Relaxed crystal structures

LuScSi2O7 (C2), relaxed in r2SCAN:
{"group": "C2", "cell": {"a": 6.641, "b": 8.64, "c": 4.694, "beta": 102.11}, "sites": [["Sc", "2a", 0, 0.309, 0], ["Lu", "2a", 0, 0.6936, 0], ["Si", "4c", 0.2214, -0.0057, 0.4111], ["O", "2b", 0, -0.0321, 0.5], ["O", "4c", 0.6126, 0.9975, 0.2813], ["O", "4c", 0.25, 0.3444, 0.7881], ["O", "4c", 0.278, 0.6528, 0.7777]]}
